Relaxed structures: Cmcm VB(001) on P42/nmc ZrO2(100)

6 cells of VB(001) on 4 of ZrO2(100), with [100] along [011]; the film is strained by +4.5% and −1.6% in the plane and −0.5% along its normal. The learned potential PET-MAD placed the film on the substrate, for up to three pairs of terminations. DFT then relaxed up to 6 Å on each side of the interface, with the rest of the substrate held and the rest of the film rigid, and the same atoms of each slab alone.

The interface (48 B, 88 O, 48 V and 44 Zr atoms), relaxed in r2SCAN+rVV10:
228
Lattice="3.5958 5.2012 0 -10.7875 5.2012 0 0 0 44.8" pbc="T T F"
O -1.799 0.977 7.216
O -8.991 6.178 7.216
O -5.395 6.178 7.216
O -1.799 6.178 7.216
O -5.395 3.428 7.271
O -1.799 3.429 7.271
O 1.797 3.428 7.271
O -5.395 8.63 7.271
Zr -3.596 2.107 7.555
Zr 0 2.107 7.555
Zr -7.192 7.308 7.555
Zr -3.596 7.309 7.555
Zr -8.989 4.759 8.821
Zr -5.393 4.759 8.821
Zr -1.797 4.759 8.821
Zr 1.799 4.759 8.821
O 0.001 0.749 9.075
O -3.597 3.389 9.108
O -0.001 3.389 9.108
O -7.19 5.95 9.075
O -3.594 5.95 9.075
O 0.001 5.95 9.075
O -7.193 8.59 9.108
O -3.597 8.59 9.108
O -5.396 4.185 10.884
O -1.8 4.185 10.884
O 1.796 4.185 10.884
O -5.396 9.386 10.884
O -1.797 1.598 11.039
Zr -3.593 2.546 11.042
Zr 0.003 2.546 11.042
O -8.989 6.799 11.039
O -5.393 6.799 11.039
O -1.797 6.799 11.039
Zr -7.189 7.747 11.042
Zr -3.593 7.747 11.042
O 0 1.041 12.726
O -7.192 3.642 12.726
O -3.596 3.642 12.726
O 0 3.642 12.726
Zr -8.99 5.201 12.726
Zr -5.394 5.201 12.726
Zr -1.798 5.201 12.726
Zr 1.798 5.201 12.726
O -7.192 6.242 12.726
O -3.596 6.242 12.726
O 0 6.242 12.726
O -7.192 8.843 12.726
O -1.798 1.56 14.524
Zr -3.596 2.601 14.524
Zr 0 2.601 14.524
O -5.394 4.16 14.524
O -1.798 4.16 14.524
O 1.798 4.16 14.524
O -8.99 6.761 14.524
O -5.394 6.761 14.524
O -1.798 6.761 14.524
Zr -7.192 7.802 14.524
Zr -3.596 7.802 14.524
O -5.394 9.361 14.524
O 0 1.041 16.322
O -7.192 3.642 16.322
O -3.596 3.642 16.322
O 0 3.642 16.322
Zr -8.99 5.201 16.322
Zr -5.394 5.201 16.322
Zr -1.798 5.201 16.322
Zr 1.798 5.201 16.322
O -7.192 6.242 16.322
O -3.596 6.242 16.322
O 0 6.242 16.322
O -7.192 8.843 16.322
O -1.798 1.56 18.12
Zr -3.596 2.601 18.12
Zr 0 2.601 18.12
O -5.394 4.16 18.12
O -1.798 4.16 18.12
O 1.798 4.16 18.12
O -8.99 6.761 18.12
O -5.394 6.761 18.12
O -1.798 6.761 18.12
Zr -7.192 7.802 18.12
Zr -3.596 7.802 18.12
O -5.394 9.361 18.12
O 0 1.041 19.918
O -7.192 3.642 19.918
O -3.596 3.642 19.918
O 0 3.642 19.918
Zr -8.99 5.201 19.918
Zr -5.394 5.201 19.918
Zr -1.798 5.201 19.918
Zr 1.798 5.201 19.918
O -7.192 6.242 19.918
O -3.596 6.242 19.918
O 0 6.242 19.918
O -7.192 8.843 19.918
O -9.039 6.872 21.465
O -5.479 4.09 21.603
Zr -7.241 7.723 21.631
Zr -3.55 2.607 21.72
O -5.366 6.702 21.724
O -1.725 6.749 21.746
Zr -3.521 7.771 21.684
O -5.25 9.342 21.743
O -1.768 1.555 21.796
Zr -0.016 2.656 21.75
O -1.853 4.193 21.76
O 1.709 4.201 21.818
O -7.314 6.214 23.231
Zr -5.355 5.147 23.344
O -3.549 6.212 23.407
O -7.129 8.851 23.427
O 0.246 0.947 23.516
O -3.876 3.585 23.498
Zr 1.939 5.201 23.634
O -0.304 3.518 23.672
O -7.023 3.66 23.668
Zr -8.861 4.871 23.681
Zr -1.704 5.182 23.704
O 0.127 6.173 23.697
O -5.532 6.325 25.011
Zr -7.136 7.579 24.994
Zr 0.436 2.234 25.237
Zr -3.759 7.407 25.186
O -1.508 1.526 25.319
Zr -3.355 2.541 25.343
O 1.744 3.867 25.264
O -1.746 6.994 25.275
O -8.609 6.199 25.387
O -5.437 8.818 25.435
O -2.537 4.503 25.454
O -4.942 4.093 26.242
V -1.093 1.541 27.402
B -1.36 3.705 27.444
V 0.838 4.158 27.43
B -5.701 4.561 27.354
V -3.386 4.92 27.354
V -7.771 5.906 27.398
V -1.675 7.495 27.378
V -5.777 8.535 27.436
B -9.98 5.527 27.514
B 0.265 6.318 27.467
B -3.897 7.123 27.485
B -7.946 8.061 27.477
V 1.299 1.966 28.822
V -2.899 2.817 28.799
V -7.139 3.638 28.806
B -4.846 3.994 28.844
V 3.057 4.515 28.837
V -1.116 5.374 28.821
B 1.161 5.771 28.848
V -5.329 6.236 28.822
B -0.591 3.143 28.878
B -9.045 4.914 28.857
B -3.037 6.578 28.853
B -7.176 7.478 28.878
V -1.021 1.507 30.335
B -1.475 3.724 30.323
V 0.794 4.117 30.333
B -5.685 4.581 30.297
V -3.418 4.959 30.316
B -9.873 5.475 30.33
V -7.612 5.834 30.315
B 0.313 6.337 30.321
B -3.881 7.182 30.318
V -1.622 7.561 30.322
B -8.061 8.062 30.333
V -5.799 8.451 30.333
V 1.28 1.925 31.778
V -2.919 2.791 31.773
B -0.644 3.164 31.791
V -7.114 3.653 31.772
B -4.847 4.027 31.779
V 3.077 4.525 31.779
B -9.036 4.901 31.794
V -1.121 5.389 31.776
B 1.149 5.768 31.789
V -5.318 6.25 31.773
B -3.048 6.625 31.785
B -7.235 7.494 31.791
B -1.484 3.726 33.248
B -5.679 4.593 33.248
B -9.874 5.46 33.248
B 0.314 6.327 33.248
B -3.881 7.194 33.248
B -8.076 8.06 33.248
V -1.007 1.501 33.251
V 0.79 4.101 33.251
V -3.405 4.968 33.251
V -7.6 5.835 33.251
V -1.607 7.569 33.251
V -5.802 8.436 33.251
V 1.274 1.916 34.711
V -2.921 2.783 34.711
B -0.651 3.163 34.716
V -7.117 3.65 34.711
B -4.846 4.03 34.716
V 3.072 4.517 34.711
B -9.041 4.897 34.716
V -1.123 5.384 34.711
B 1.147 5.764 34.716
V -5.319 6.25 34.711
B -3.048 6.63 34.716
B -7.243 7.497 34.716
V -1.007 1.501 36.224
B -1.503 3.74 36.184
V 0.791 4.102 36.224
B -5.698 4.607 36.184
V -3.404 4.968 36.224
B -9.893 5.474 36.184
V -7.6 5.835 36.224
B 0.295 6.341 36.184
B -3.9 7.208 36.184
V -1.607 7.569 36.224
B -8.095 8.075 36.184
V -5.802 8.436 36.224
V -2.868 2.752 37.609
B -0.695 3.193 37.609
V -7.063 3.619 37.609
B -4.89 4.06 37.609
B -9.085 4.927 37.609
V -1.07 5.352 37.609
B 1.103 5.794 37.609
V -5.265 6.219 37.609
B -3.092 6.66 37.609
V -9.46 7.086 37.609
B -7.287 7.527 37.609
V -7.662 9.687 37.609

The strained slab of Cmcm VB(001) alone (48 B and 48 V atoms), relaxed in r2SCAN+rVV10:
96
Lattice="3.5958 5.2012 0 -10.7875 5.2012 0 0 0 24" pbc="T T F"
V -1.064 1.542 6.943
B -1.45 3.704 6.924
V 0.734 4.142 6.943
B -5.645 4.571 6.924
V -3.462 5.009 6.943
B -9.841 5.438 6.924
V -7.657 5.876 6.943
B 0.348 6.304 6.924
B -3.848 7.171 6.924
V -1.664 7.61 6.943
B -8.043 8.038 6.924
V -5.859 8.477 6.943
V 1.269 1.926 8.286
V -2.927 2.793 8.286
V -7.122 3.66 8.286
V 3.066 4.527 8.286
V -1.129 5.393 8.286
V -5.324 6.26 8.286
B -0.635 3.153 8.351
B -4.831 4.02 8.351
B -9.026 4.887 8.351
B 1.162 5.754 8.351
B -3.033 6.621 8.351
B -7.228 7.487 8.351
V -1.032 1.515 9.809
B -1.496 3.737 9.804
V 0.766 4.115 9.809
B -5.692 4.604 9.804
V -3.43 4.982 9.809
B -9.887 5.471 9.804
V -7.625 5.849 9.809
B 0.302 6.338 9.804
B -3.894 7.205 9.804
V -1.632 7.583 9.809
B -8.089 8.072 9.804
V -5.827 8.45 9.809
V 1.266 1.93 11.258
V -2.929 2.797 11.258
B -0.662 3.17 11.273
V -7.124 3.664 11.258
B -4.857 4.037 11.273
V 3.064 4.531 11.258
B -9.052 4.904 11.273
V -1.131 5.398 11.258
B 1.136 5.771 11.273
V -5.326 6.265 11.258
B -3.059 6.637 11.273
B -7.254 7.504 11.273
V -1.021 1.509 12.734
B -1.498 3.734 12.731
V 0.777 4.109 12.734
B -5.693 4.601 12.731
V -3.418 4.976 12.734
B -9.888 5.468 12.731
V -7.614 5.843 12.734
B 0.3 6.334 12.731
B -3.895 7.201 12.731
V -1.621 7.577 12.734
B -8.09 8.068 12.731
V -5.816 8.444 12.734
V 1.26 1.924 14.195
V -2.935 2.791 14.195
B -0.664 3.171 14.199
V -7.13 3.658 14.195
B -4.86 4.038 14.199
V 3.058 4.525 14.195
B -9.055 4.905 14.199
V -1.137 5.391 14.195
B 1.134 5.771 14.199
V -5.332 6.258 14.195
B -3.062 6.638 14.199
B -7.257 7.505 14.199
V -1.021 1.509 15.707
B -1.516 3.748 15.667
V 0.777 4.109 15.707
B -5.712 4.615 15.667
V -3.418 4.976 15.707
B -9.907 5.482 15.667
V -7.613 5.843 15.707
B 0.281 6.349 15.667
B -3.914 7.216 15.667
V -1.62 7.577 15.707
B -8.109 8.082 15.667
V -5.816 8.444 15.707
V -2.882 2.76 17.093
B -0.709 3.201 17.093
V -7.077 3.626 17.093
B -4.904 4.068 17.093
B -9.099 4.935 17.093
V -1.084 5.36 17.093
B 1.089 5.801 17.093
V -5.279 6.227 17.093
B -3.106 6.668 17.093
V -9.474 7.094 17.093
B -7.301 7.535 17.093
V -7.676 9.694 17.093
